Relaxed point defects in MgBe2N2 (P-3m1)

Each is one defect in a periodic cell, named by the atoms that it adds and removes. Nearby atoms may have rearranged, and its site needn't be the most stable one. Unless it was free, the lattice is the bulk crystal's, which may come from another functional.

One N vacancy (Be48Mg24N47, net moment 1 μB), relaxed in r2SCAN:
119
Lattice="0 0 10.1193 8.8178 5.091 0 -8.8178 5.091 0" pbc="T T T"
N -2.915 1.699 1.413
N 2.915 1.699 1.413
N -4.408 4.242 1.402
N -1.459 4.22 1.413
N 1.459 4.22 1.413
N 4.408 4.242 1.402
N -7.363 4.263 1.413
N 7.363 4.263 1.413
N -2.939 6.788 1.401
N 0 6.789 1.402
N 2.939 6.788 1.401
Be -5.875 3.398 1.885
Be -2.927 3.387 1.883
Be 0 3.415 1.949
Be 2.927 3.387 1.883
Be 5.875 3.398 1.885
Be -7.33 5.929 1.949
Be -4.411 5.934 1.885
Be -1.464 5.941 1.885
Be 1.464 5.941 1.885
Be 4.411 5.934 1.885
Be 7.33 5.929 1.949
Be 0 8.499 1.883
Be -2.946 1.704 3.193
Be 0 1.697 3.243
Be 2.946 1.704 3.193
Be -4.406 4.241 3.178
Be -1.479 4.245 3.193
Be 1.479 4.245 3.193
Be 4.406 4.241 3.178
Be -2.939 6.788 3.176
Be 0 6.791 3.178
Be 2.939 6.788 3.176
Be -1.467 9.324 3.193
Be 1.467 9.324 3.193
N -2.942 3.396 3.659
N 0 3.406 3.682
N 2.942 3.396 3.659
N -7.338 5.933 3.682
N -4.408 5.94 3.653
N -1.471 5.94 3.653
N 1.471 5.94 3.653
N 4.408 5.94 3.653
N 7.338 5.933 3.682
N -2.939 8.484 3.653
N 0 8.482 3.659
N 2.939 8.484 3.653
Mg -4.411 2.547 5.063
Mg -1.472 2.547 5.075
Mg 1.472 2.547 5.075
Mg 4.411 2.547 5.063
Mg -5.874 5.089 5.068
Mg -2.941 5.092 5.063
Mg 0 5.096 5.068
Mg 2.941 5.092 5.063
Mg 5.874 5.089 5.068
Mg -1.47 7.634 5.063
Mg 1.47 7.634 5.063
Mg 0 10.179 5.075
N -2.949 1.702 6.454
N 0 1.697 6.457
N 2.949 1.702 6.454
N -4.412 4.244 6.463
N -1.479 4.249 6.454
N 1.479 4.249 6.454
N 4.412 4.244 6.463
N -2.939 6.788 6.461
N 0 6.785 6.463
N 2.939 6.788 6.461
N -1.471 9.323 6.454
N 1.471 9.323 6.454
Be -2.943 3.396 6.94
Be 0 3.399 6.936
Be 2.943 3.396 6.94
Be -7.344 5.937 6.936
Be -4.406 5.94 6.941
Be -1.472 5.942 6.941
Be 1.472 5.942 6.941
Be 4.406 5.94 6.941
Be 7.344 5.937 6.936
Be -2.94 8.482 6.941
Be 0 8.48 6.94
Be 2.94 8.482 6.941
Be -7.34 4.242 8.223
Be -4.411 4.243 8.237
Be 4.411 4.243 8.237
Be 7.34 4.242 8.223
Be -1.466 4.25 8.223
Be 1.466 4.25 8.223
Be -5.874 6.781 8.223
Be -2.939 6.788 8.239
Be 0 6.786 8.237
Be 2.939 6.788 8.239
Be 5.874 6.781 8.223
Be 0 1.697 8.255
N -2.938 3.393 8.712
N 0 3.427 8.67
N 2.938 3.393 8.712
N -7.32 5.923 8.67
N -4.405 5.939 8.716
N -1.471 5.943 8.716
N 1.471 5.943 8.716
N 4.405 5.939 8.716
N 7.32 5.923 8.67
N -2.941 8.482 8.716
N 0 8.486 8.712
N 2.941 8.482 8.716
Mg 0 0.019 10.082
Mg -4.405 2.547 10.114
Mg -1.454 2.536 10.082
Mg 1.454 2.536 10.082
Mg 4.405 2.547 10.114
Mg -5.893 5.099 10.115
Mg -2.939 5.087 10.114
Mg 0 5.074 10.115
Mg 2.939 5.087 10.114
Mg 5.893 5.099 10.115
Mg -1.466 7.639 10.114
Mg 1.466 7.639 10.114
